Relaxed surfaces of BaY2F8 (C2/m)

Miller indices refer to the conventional cell with roughly a = 7.0 Å, b = 10.5 Å, c = 4.3 Å, beta = 99.7°. A slab's termination, or an adsorbate's site, needn't be the most stable one. Unless it was free, the lattice is the bulk crystal's, which may come from another functional.

A (11-1) slab (3 Ba, 24 F and 6 Y atoms), relaxed in r2SCAN:
33
Lattice="6.3028 0 0 -2.8434 6.6888 0 0 0 26.8698" pbc="T T F"
F 1.224 5.452 8.197
F 4.568 1.631 8.845
F 1.467 2.21 9.017
F 4.317 4.232 9.001
Y 0.201 4.02 9.292
Ba 3.306 6.585 9.781
Y 3.346 2.507 10.384
F 2.069 4.316 10.467
F -0.48 5.623 10.659
F -0.697 2.821 10.909
F 4.218 0.709 11.515
F 1.738 1.412 11.57
F 3.579 3.261 12.537
F -2.504 6.106 12.534
F 0.992 4.433 12.837
Y -0.217 6.333 12.782
Ba -0.405 2.168 13.435
F 1.658 6.592 14.033
Y 2.866 4.691 14.088
F 1.913 1.075 14.332
F -1.15 4.919 14.335
F 3.754 2.924 15.3
F 1.274 3.627 15.355
F -0.114 1.515 15.961
F 3.129 5.402 16.211
F 3.423 0.02 16.403
Y 2.147 1.829 16.486
Ba -0.657 4.44 17.089
Y 5.292 0.316 17.578
F 1.176 0.104 17.869
F 4.025 2.126 17.853
F 0.925 2.705 18.025
F 1.425 5.573 18.672

A (24-1) slab (6 Ba, 48 F and 12 Y atoms), relaxed in r2SCAN:
66
Lattice="7.9398 0 0 -1.5184 9.9402 0 0 0 28.4721" pbc="T T F"
F 5.302 7.776 7.942
F 2.77 5.027 8.282
F 0.853 2.18 8.468
Y 4.384 6.279 9.126
F 3.605 2.572 9.435
Ba 6.165 9.883 9.387
F 2.746 7.591 9.559
Y 1.806 3.615 9.738
F 6.192 5.217 9.905
F 5.145 0.257 9.98
F 0.094 8.098 10.167
F 5.439 7.587 10.613
F 3.575 5.015 10.756
F 0.034 2.6 10.899
F 0.873 5.313 10.953
Y 2.061 9.021 11.021
F 1.91 0.546 11.201
Ba 5.253 2.767 11.332
Y -0.818 6.569 11.626
F 2.393 3.078 11.877
F 7.198 0.355 12.066
F 3.516 7.868 12.289
F 4.546 0.448 12.511
F 5.593 5.223 12.622
F 0.927 7.772 12.555
Y 0.903 1.725 12.876
Ba 2.652 5.488 13.238
F 6.232 7.843 13.308
F 7.03 2.908 13.387
F -0.043 5.61 13.611
Y 4.521 9.244 13.746
F 4.392 3.342 13.94
F 2.508 0.673 14.042
F 1.816 3.137 14.43
F -0.068 0.468 14.532
Y 6.224 4.506 14.726
F 2.849 8.14 14.861
F 5.234 0.902 15.085
F 4.514 5.907 15.165
Ba 0.154 8.262 15.235
Y 3.421 2.085 15.596
F 1.879 5.978 15.917
F 5.153 8.527 15.85
F -0.222 3.362 15.961
F -0.71 5.883 16.183
F 5.066 3.455 16.406
F 1.931 0.732 16.595
Y 3.624 7.181 16.846
Ba 7.011 1.043 17.14
F 2.414 3.264 17.271
Y 0.745 4.729 17.451
F 1.933 8.437 17.519
F 4.29 1.21 17.574
F -0.77 8.735 17.716
F 5.306 6.163 17.859
F 2.712 5.652 18.305
F 7.119 3.553 18.492
F 4.553 8.534 18.567
Y 2.518 0.195 18.734
F 0.059 6.159 18.914
F 0.719 1.238 19.037
Ba 4.58 3.867 19.085
Y 6.362 7.471 19.347
F 3.471 1.63 20.005
F 0.035 8.723 20.19
F 5.443 5.974 20.531

A (13-2) slab (6 Ba, 48 F and 12 Y atoms), relaxed in r2SCAN:
66
Lattice="7.2681 0 0 -0.1828 11.7099 0 0 0 27.6555" pbc="T T F"
F 4.422 6.689 8.014
F 6.929 5.293 8.446
F 6.783 1.789 8.731
F 0.73 7.635 8.943
F 3.921 3.214 9.299
Ba 2.419 5.718 9.382
Y 5.945 7.302 9.368
Y 6.081 3.576 9.486
F 1.981 0.993 9.821
F 5.525 9.459 9.769
F 4.494 0.026 10.265
F 5.175 5.441 10.419
F 3.864 7.693 10.465
F 0.54 4.174 10.723
Ba 7.173 0.014 10.835
Y 3.399 1.836 11.141
F 5.622 2.224 11.145
F 1.414 9.413 11.082
Y 3.612 9.814 11.117
F 6.548 7.499 11.527
F 3.067 4.034 11.7
F 1.828 6.31 11.948
F 2.66 11.545 12.193
F 1.445 2.095 12.308
F 5.209 10.324 12.499
Y 1.129 4.285 12.913
F 3.084 8.481 12.854
F 6.165 3.952 12.998
Ba 4.661 6.227 13.013
Y 0.868 8.131 12.964
F 4.026 1.992 13.352
F 0.456 10.267 13.505
F 6.582 0.761 13.788
F 0.191 6.126 13.867
F 6.134 8.329 14.15
F 2.747 4.894 14.304
Ba 2.112 0.66 14.643
Y 5.644 2.602 14.743
F 0.608 2.935 14.657
Y 5.722 10.466 14.692
F 3.507 10.116 14.802
F 1.381 8.273 15.157
F 5.328 4.792 15.347
F 3.93 7.052 15.463
F 4.945 0.577 15.708
F 3.706 2.853 15.955
F 0.043 11.098 16.128
F 1.151 4.663 16.51
Y 3.374 5.05 16.515
Y 2.979 8.783 16.538
F 5.176 9.184 16.574
Ba 6.869 6.873 16.82
F 6.233 2.713 16.933
F 1.598 1.446 17.237
F 2.727 10.903 17.191
F 2.279 6.86 17.39
F 4.792 5.894 17.834
F 1.065 9.138 17.887
Y 0.692 3.311 18.17
Ba 4.355 1.169 18.273
Y 0.645 11.295 18.287
F 2.852 3.673 18.356
F 5.861 10.962 18.712
F -0.01 5.098 18.924
F 7.112 1.594 19.21
F 2.351 0.197 19.642

A (13-1) slab (8 Ba, 64 F and 16 Y atoms), relaxed in r2SCAN:
88
Lattice="7.9398 0 0 2.1927 14.9004 0 0 0 26.2133" pbc="T T F"
F 5.552 0.971 7.438
F 9.16 12.403 7.62
Ba 10.1 14.841 7.938
F 8.092 2.503 8.021
F 7.003 10.09 8.173
F 2.515 0.061 8.261
F 5.581 4.858 8.411
F 4.385 7.441 8.429
F 6.671 13.169 8.936
Y 4.298 0.911 9.129
Y 7.216 3.916 9.308
Y 8.182 11.613 9.328
Y 5.569 8.877 9.353
F 0.89 5.302 9.845
F 6.196 0.078 9.932
F 2.858 2.54 9.878
F 3.839 10.154 9.935
F 5.545 2.643 10.021
F 7.209 7.667 9.981
F 2.069 12.805 10.061
Ba 3.703 5.484 10.168
F 0.839 0.232 10.623
F 6.446 10.566 10.587
Ba 4.727 12.678 10.632
F 2.017 7.558 10.713
F 3.397 0.22 11.02
F 9.168 10.307 10.953
F 8.136 2.931 11.106
F 6.461 5.149 11.063
F 4.566 7.908 11.09
F 7.712 12.644 11.263
Y 8.125 6.659 11.715
Y 1.967 1.801 11.818
Y 9.244 14.176 11.815
Y 2.938 9.191 11.924
F 1.938 5.449 12.423
F 3.617 3.205 12.501
F 4.477 10.715 12.549
F 5.424 0.586 12.558
F 3.039 13.065 12.62
F 6.577 8.063 12.671
F 0.136 0.908 12.989
F 9.151 8.241 13.016
Ba 6.289 3.174 13.068
Ba 7.459 10.605 13.145
F 4.597 5.537 13.197
F 5.672 12.87 13.224
F 7.17 5.715 13.542
F 2.769 0.713 13.594
F 1.331 3.063 13.664
F 2.191 10.573 13.712
F 8.324 13.193 13.655
F 3.871 8.33 13.79
Y 2.87 4.588 14.289
Y 3.841 11.977 14.395
Y 6.697 14.502 14.399
Y 5.623 7.12 14.498
F 6.036 1.134 14.95
F 1.242 5.87 15.124
F 5.612 10.848 15.107
F 7.287 8.629 15.15
F 2.412 13.559 15.194
F 4.58 3.471 15.26
F 3.792 6.22 15.5
Ba 1.081 1.1 15.581
F 7.302 3.212 15.627
F 4.969 13.546 15.59
Ba 2.106 8.294 16.045
F 3.739 0.974 16.153
F 6.539 6.111 16.232
F 8.203 11.136 16.192
F 1.969 3.624 16.278
F 2.95 11.238 16.335
F 7.552 13.701 16.282
F 4.918 8.477 16.368
Y 5.566 2.166 16.886
Y 8.179 4.902 16.861
Y 6.532 9.862 16.905
Y 9.45 12.868 17.084
F 7.077 0.61 17.277
F 1.423 6.337 17.785
F 8.167 8.92 17.802
F 6.745 3.688 18.04
F 3.293 13.717 17.952
F 5.656 11.275 18.192
Ba 5.841 13.838 18.275
F 4.588 1.376 18.593
F 8.196 12.808 18.775
